Relaxed structures from a DFT study of Cl on O's site in amorphous InGaZnO4 (cooled at 270 K/ps)

They can include metastable forms and reference structures, such as a clean host or a free molecule. Learned potentials proposed many of the starting structures, and made any amorphous part.

A periodic cell (24 Ga, 24 In, 96 O and 24 Zn atoms), relaxed in r2SCAN:
168
Lattice="13.0541 0 0 0 13.0541 0 0 0 13.0541" pbc="T T T"
O 11.284 4.169 0.177
O 9.763 2.01 0.353
O 9.93 11.785 0.546
O 4.222 11.95 0.492
In 4.737 7.163 0.551
Zn 3.731 3.838 0.818
O 9.832 8.222 0.766
O 7.289 10.251 0.779
Zn 6.742 4.87 0.924
In 2.182 12.349 0.937
O 0.251 2.478 0.993
O 1.984 10.155 1.046
O 0.102 12.113 1.139
O 3.717 1.984 1.287
Ga 11.387 2.593 1.281
O 4.618 9.313 1.27
Zn 9.486 0.373 1.444
O 8.847 5.058 1.43
Ga 0.142 9.99 1.482
In 9.262 10.09 1.512
Zn 12.381 6.926 1.611
Zn 6.806 1.77 1.72
O 6.21 6.489 1.846
O 0.502 5.279 1.904
In 5.665 11.091 1.883
Zn 9.486 6.775 2.103
O 3.094 7.303 2.202
Ga 2.994 9.145 2.279
O 6.491 3.567 2.424
O 0.213 8.408 2.428
O 11.159 0.776 2.508
In 1.876 2.437 2.517
O 5.881 0.139 2.552
O 3.042 4.398 2.584
O 11.851 10.603 2.701
O 2.373 0.283 2.787
O 8.387 1.263 2.813
Ga 2.032 5.946 2.784
Ga 12.259 12.404 2.837
O 11.071 3.357 2.945
Zn 4.238 0.941 3.026
Zn 8.299 4.207 3.118
O 11.179 6.63 3.176
O 9.53 9.38 3.407
Zn 4.826 3.868 3.47
Ga 6.612 6.577 3.596
O 3.072 10.421 3.562
In 12.469 4.691 3.727
O 6.677 10.852 3.7
O 8.409 6.275 3.76
In 11.667 8.774 3.903
In 10.032 1.859 4.086
Zn 2.007 12.034 4.201
O 3.793 2.388 4.253
O 0.839 2.938 4.335
In 7.175 12.978 4.25
O 1.073 5.978 4.375
O 0.158 12.718 4.364
O 5.565 5.309 4.543
O 5.878 7.991 4.47
O 9.133 12.389 4.549
O 9.07 3.738 4.832
Ga 9.279 10.575 4.8
Ga 6.399 9.649 5.062
Zn 12.998 1.381 5.281
In 9.888 6.158 5.272
O 0.258 8.918 5.32
Zn 3.051 9.795 5.399
O 7.137 1.889 5.522
O 2.83 7.937 5.493
O 11.564 4.952 5.587
In 4.461 6.783 5.574
Ga 1.114 7.343 5.62
O 5.424 12.807 5.564
O 10.755 8.038 5.736
O 10.892 10.71 5.707
O 11.14 1.537 5.847
In 2.54 2.915 5.874
O 8.02 9.803 5.94
O 2.548 11.593 6.022
O 3.415 4.939 6.246
O 4.952 9.832 6.21
Ga 8.069 3.293 6.304
Zn 10.649 12.495 6.338
Ga 5.764 1.244 6.531
Zn 5.143 4.194 6.532
Zn 12.017 9.484 6.643
O 1.317 1.296 6.765
Zn 4.422 11.696 6.798
Zn 9.237 8.606 6.93
O 8.789 6.725 6.957
Zn 1.044 12.34 7.028
O 4.414 2.409 7.093
O 6.868 4.401 7.106
In 12.672 4.729 7.239
O 9.265 0.427 7.283
O 0.9 6.529 7.298
O 5.207 6.954 7.493
O 12.219 12.483 7.6
Ga 10.483 1.806 7.741
O 1.451 3.751 7.66
O 9.194 3.207 7.831
Zn 2.547 5.453 7.926
In 7.114 6.373 8.017
In 5.014 8.985 8.2
O 6.286 0.801 8.257
O 12.023 2.913 8.324
Ga 1.105 2.074 8.498
O 12.617 9.223 8.463
Zn 8.044 0.01 8.607
O 9.674 9.684 8.593
O 4.762 11.078 8.617
O 1.709 11.772 8.73
Zn 13.007 7.268 8.922
O 6.976 8.528 8.853
O 3.126 8.58 8.922
O 12.004 5.628 9.028
In 4.746 1.75 9.227
In 1.622 9.887 9.438
Ga 12.043 12.884 9.377
O 10.539 0.924 9.504
O 2.719 1.822 9.495
Ga 8.563 3.722 9.514
Ga 8.099 9.793 9.547
Ga 11.216 9.768 9.57
O 7.552 5.236 9.694
O 3.067 5.662 9.724
O 7.486 11.554 9.693
O 0.424 0.92 9.863
Ga 11.764 4.036 9.892
Ga 5.65 11.646 10.109
In 2.479 12.833 10.33
O 8.03 2.122 10.421
O 11.712 11.345 10.407
Zn 2.911 7.417 10.471
O 0.922 8.086 10.466
O 5.26 3.157 10.647
O 10.104 3.747 10.643
O 4.667 0.075 10.692
O 11.159 8.424 10.869
O 0.026 3.608 11.059
In 3.7 4.425 11.166
O 2.284 10.887 11.207
O 8.505 9.254 11.32
In 10.038 1.687 11.371
Zn 7.375 6.109 11.411
O 5.563 10.272 11.39
Ga 6.77 2.714 11.664
O 9.319 6.239 11.818
Ga 12.774 8.261 11.839
In 0.589 1.804 11.964
Ga 9.738 7.977 11.989
O 11.826 0.72 12.058
O 3.405 7.951 12.202
O 2.217 0.57 12.298
O 7.643 4.213 12.331
O 6.421 7.535 12.256
Ga 6.888 9.308 12.287
In 3.678 10.022 12.433
O 2.228 3.941 12.534
In 11.743 11.768 12.537
Zn 4.507 0.741 12.803
Ga 9.554 4.663 12.799
O 12.682 6.73 12.78
O 12.461 9.781 12.842
O 6.293 1.524 12.935
In 0.275 4.711 12.888
O 4.822 5.089 12.888
